Relaxed crystal structures

Pb3GeBr8 (R-3m), relaxed in vdW-DF3-opt2:
{"group": "R-3m", "cell": {"a": 4.287, "c": 75.48}, "sites": [["Pb", "3a", 0, 0, 0], ["Pb", "6c", 0, 0, 0.0851], ["Ge", "3b", 0, 0, 0.5], ["Br", "6c", 0, 0, 0.1863], ["Br", "6c", 0, 0, 0.2715], ["Br", "6c", 0, 0, 0.3567], ["Br", "6c", 0, 0, 0.4418]]}

PbGe3Te4 (R3m), relaxed in vdW-DF3-opt2:
{"group": "R3m", "cell": {"a": 4.291, "c": 43.769}, "sites": [["Pb", "3a", 0, 0, 0], ["Ge", "3a", 0, 0, 0.7532], ["Ge", "3a", 0, 0, 0.4992], ["Ge", "3a", 0, 0, 0.2451], ["Te", "3a", 0, 0, 0.3753], ["Te", "3a", 0, 0, 0.1203], ["Te", "3a", 0, 0, 0.8664], ["Te", "3a", 0, 0, 0.6121]]}

PbGe3Se4 (R3m), relaxed in vdW-DF3-opt2:
{"group": "R3m", "cell": {"a": 4.047, "c": 41.279}, "sites": [["Pb", "3a", 0, 0, 0], ["Ge", "3a", 0, 0, 0.7533], ["Ge", "3a", 0, 0, 0.4993], ["Ge", "3a", 0, 0, 0.2452], ["Se", "3a", 0, 0, 0.3755], ["Se", "3a", 0, 0, 0.1203], ["Se", "3a", 0, 0, 0.8662], ["Se", "3a", 0, 0, 0.612]]}

PbGe2S3 (Ama2), relaxed in vdW-DF3-opt2:
{"group": "Ama2", "cell": {"a": 11.744, "b": 11.135, "c": 4.14}, "sites": [["Pb", "4b", 0.25, 0.1039, 0.09], ["Ge", "8c", 0.5846, 0.1394, 0.1445], ["S", "4b", 0.25, 0.3521, 0.031], ["S", "8c", 0.5731, 0.3514, 0.0526]]}

PbGe4Se5 (P3m1), relaxed in vdW-DF3-opt2:
{"group": "P3m1", "cell": {"a": 3.985, "c": 17.706}, "sites": [["Pb", "1a", 0, 0, 0], ["Se", "1b", "1/3", "2/3", 0.0996], ["Ge", "1c", "2/3", "1/3", 0.2069], ["Se", "1a", 0, 0, 0.2855], ["Ge", "1b", "1/3", "2/3", 0.3963], ["Se", "1c", "2/3", "1/3", 0.4752], ["Ge", "1b", "1/3", "2/3", 0.5956], ["Se", "1a", 0, 0, 0.6749], ["Ge", "1c", "2/3", "1/3", 0.7858], ["Se", "1b", "1/3", "2/3", 0.8639]]}

PbGe3Se4 (P-6m2), relaxed in vdW-DF3-opt2:
{"group": "P-6m2", "cell": {"a": 4.002, "c": 13.862}, "sites": [["Pb", "1a", 0, 0, 0], ["Se", "2h", "1/3", "2/3", 0.1452], ["Ge", "2i", "2/3", "1/3", 0.259], ["Se", "2g", 0, 0, 0.3745], ["Ge", "1d", "1/3", "2/3", 0.5]]}

PbGe4S5 (P3m1), relaxed in vdW-DF3-opt2:
{"group": "P3m1", "cell": {"a": 3.827, "c": 17.158}, "sites": [["Pb", "1a", 0, 0, 0], ["S", "1b", "1/3", "2/3", 0.0982], ["Ge", "1c", "2/3", "1/3", 0.2064], ["S", "1a", 0, 0, 0.2828], ["Ge", "1b", "1/3", "2/3", 0.3954], ["S", "1c", "2/3", "1/3", 0.4721], ["Ge", "1b", "1/3", "2/3", 0.5957], ["S", "1a", 0, 0, 0.6729], ["Ge", "1c", "2/3", "1/3", 0.7857], ["S", "1b", "1/3", "2/3", 0.8613]]}

PbGe2S3 (Ama2), relaxed in vdW-DF3-opt2:
{"group": "Ama2", "cell": {"a": 3.875, "b": 33.163, "c": 4.258}, "sites": [["Ge", "4b", 0.25, 0.0423, 0.115], ["S", "4b", 0.25, 0.9513, 0.4929], ["S", "4b", 0.25, 0.1135, -0.0099], ["Ge", "4b", 0.25, 0.8798, 0.6176], ["Pb", "4b", 0.25, 0.2038, 0.3908], ["S", "4b", 0.25, 0.7866, -0.0804]]}

PbGe2S3 (Cmc21), relaxed in vdW-DF3-opt2:
{"group": "Cmc2_1", "cell": {"a": 3.871, "b": 33.092, "c": 4.268}, "sites": [["Ge", "4a", 0, 0.0408, 0.12], ["S", "4a", 0, 0.5475, 0.4946], ["S", "4a", 0, 0.1121, -0.007], ["Ge", "4a", 0, 0.6189, 0.6152], ["Pb", "4a", 0, 0.7042, 0.1192], ["S", "4a", 0, 0.213, 0.5989]]}

PbGe4S5 (Amm2), relaxed in vdW-DF3-opt2:
{"group": "Amm2", "cell": {"a": 3.834, "b": 27.764, "c": 4.156}, "sites": [["Pb", "2a", 0, 0, 0.045], ["S", "2b", 0.5, 0, 0.5277], ["S", "4d", 0, 0.11, -0.0315], ["Ge", "4e", 0.5, 0.1062, 0.5568], ["S", "4e", 0.5, 0.1951, 0.4677], ["Ge", "4d", 0, 0.199, 0.0815]]}

PbGe2S3 (Cmc21), relaxed in vdW-DF3-opt2:
{"group": "Cmc2_1", "cell": {"a": 3.872, "b": 11.03, "c": 12.661}, "sites": [["Pb", "4a", 0, 0.1033, 0.0234], ["Ge", "4a", 0, 0.1336, 0.356], ["Ge", "4a", 0, 0.1433, 0.6909], ["S", "4a", 0, 0.3524, -0.0145], ["S", "4a", 0, 0.3497, 0.32], ["S", "4a", 0, 0.3571, 0.6764]]}
